Relaxed structures: P42/mnm GeO2(100) on F-43m CdTe(110)

7 cells of GeO2(100) on 3 of CdTe(110), with [010] along [1-10]; the film is strained by +4.9% and −2.7% in the plane and −1.0% along its normal. The learned potential PET-MAD placed the film on the substrate, for up to three pairs of terminations. DFT then relaxed up to 6 Å on each side of the interface, with the rest of the substrate held and the rest of the film rigid, and the same atoms of each slab alone.

The strained slab of P42/mnm GeO2(100) alone (56 Ge and 112 O atoms), relaxed in r2SCAN+rVV10:
168
Lattice="4.6152 0 0 0 19.5807 0 0 0 30.24" pbc="T T F"
O 0.002 1.843 6.538
O 0.002 4.64 6.537
O 0.002 7.437 6.538
O 0.002 10.235 6.538
O 0.001 13.032 6.538
O 0.002 15.829 6.538
O 0.002 18.626 6.538
Ge 0.5 0.444 7.535
Ge 0.5 3.242 7.535
Ge 0.5 6.038 7.534
Ge 0.5 8.836 7.534
Ge 0.5 11.634 7.535
Ge 0.501 14.431 7.535
Ge 0.5 17.228 7.534
O 1.57 1.843 8.335
O 1.57 4.641 8.335
O 1.569 7.437 8.334
O 1.57 10.236 8.334
O 1.57 13.032 8.334
O 1.57 15.83 8.334
O 1.57 18.627 8.335
O 3.782 0.444 8.82
O 3.782 3.242 8.821
O 3.782 6.039 8.821
O 3.782 8.836 8.82
O 3.782 11.633 8.82
O 3.782 14.43 8.82
O 3.782 17.228 8.82
Ge 2.885 1.843 9.681
Ge 2.884 4.641 9.681
Ge 2.884 7.438 9.68
Ge 2.885 10.235 9.68
Ge 2.885 13.032 9.68
Ge 2.885 15.829 9.68
Ge 2.885 18.626 9.68
O 2.059 0.444 10.574
O 2.058 3.242 10.574
O 2.058 6.039 10.574
O 2.058 8.836 10.574
O 2.059 11.634 10.575
O 2.059 14.431 10.575
O 2.058 17.228 10.574
O 4.37 1.843 10.961
O 4.37 4.64 10.96
O 4.37 7.438 10.961
O 4.37 10.235 10.961
O 4.37 13.032 10.961
O 4.37 15.829 10.961
O 4.37 18.627 10.96
Ge 0.587 0.444 11.854
Ge 0.587 3.241 11.854
Ge 0.587 6.038 11.854
Ge 0.587 8.835 11.854
Ge 0.587 11.633 11.854
Ge 0.587 14.43 11.854
Ge 0.587 17.227 11.854
O 1.425 1.846 12.747
O 1.425 4.643 12.747
O 1.425 7.441 12.747
O 1.425 10.238 12.747
O 1.425 13.035 12.747
O 1.425 15.832 12.747
O 1.425 18.63 12.747
O 3.732 0.448 13.139
O 3.732 3.246 13.139
O 3.732 6.043 13.139
O 3.732 8.84 13.139
O 3.732 11.637 13.139
O 3.732 14.435 13.139
O 3.732 17.232 13.139
Ge 2.895 1.842 14.032
Ge 2.895 4.639 14.032
Ge 2.895 7.436 14.032
Ge 2.895 10.234 14.032
Ge 2.895 13.031 14.032
Ge 2.895 15.828 14.032
Ge 2.895 18.625 14.032
O 2.058 0.44 14.926
O 2.058 3.237 14.926
O 2.058 6.034 14.926
O 2.058 8.832 14.926
O 2.058 11.629 14.926
O 2.058 14.426 14.926
O 2.058 17.223 14.926
O 4.365 1.839 15.317
O 4.365 4.636 15.317
O 4.365 7.434 15.317
O 4.365 10.231 15.317
O 4.365 13.028 15.317
O 4.365 15.825 15.317
O 4.365 18.623 15.317
Ge 0.587 0.444 16.209
Ge 0.587 3.241 16.209
Ge 0.587 6.038 16.209
Ge 0.587 8.835 16.209
Ge 0.587 11.633 16.209
Ge 0.587 14.43 16.209
Ge 0.587 17.227 16.209
O 1.425 1.846 17.103
O 1.425 4.643 17.103
O 1.425 7.441 17.103
O 1.425 10.238 17.103
O 1.425 13.035 17.103
O 1.425 15.832 17.103
O 1.425 18.63 17.103
O 3.732 0.448 17.494
O 3.732 3.246 17.494
O 3.732 6.043 17.494
O 3.732 8.84 17.494
O 3.732 11.637 17.494
O 3.732 14.435 17.494
O 3.732 17.232 17.494
Ge 2.895 1.842 18.387
Ge 2.895 4.639 18.387
Ge 2.895 7.436 18.387
Ge 2.895 10.234 18.387
Ge 2.895 13.031 18.387
Ge 2.895 15.828 18.387
Ge 2.895 18.625 18.387
O 2.065 0.444 19.284
O 2.065 3.241 19.284
O 2.065 6.038 19.284
O 2.065 8.836 19.284
O 2.065 11.633 19.284
O 2.065 14.43 19.284
O 2.065 17.227 19.284
O 4.373 1.843 19.674
O 4.373 4.641 19.674
O 4.373 7.438 19.674
O 4.373 10.235 19.674
O 4.373 13.032 19.674
O 4.373 15.829 19.674
O 4.373 18.627 19.674
Ge 0.582 0.444 20.567
Ge 0.582 3.241 20.567
Ge 0.582 6.038 20.567
Ge 0.582 8.836 20.567
Ge 0.582 11.633 20.567
Ge 0.582 14.43 20.567
Ge 0.582 17.227 20.567
O 1.486 1.843 21.428
O 1.486 4.64 21.428
O 1.486 7.438 21.428
O 1.486 10.235 21.428
O 1.486 13.032 21.428
O 1.486 15.829 21.428
O 1.486 18.627 21.428
O 3.885 0.445 21.921
O 3.885 3.242 21.921
O 3.885 6.039 21.921
O 3.885 8.837 21.921
O 3.885 11.634 21.921
O 3.885 14.431 21.921
O 3.885 17.228 21.921
Ge 2.818 1.842 22.719
Ge 2.818 4.639 22.719
Ge 2.818 7.436 22.719
Ge 2.818 10.234 22.719
Ge 2.818 13.031 22.719
Ge 2.818 15.828 22.719
Ge 2.818 18.625 22.719
O 2.323 0.444 23.721
O 2.323 3.241 23.721
O 2.323 6.038 23.721
O 2.323 8.835 23.721
O 2.323 11.633 23.721
O 2.323 14.43 23.721
O 2.323 17.227 23.721
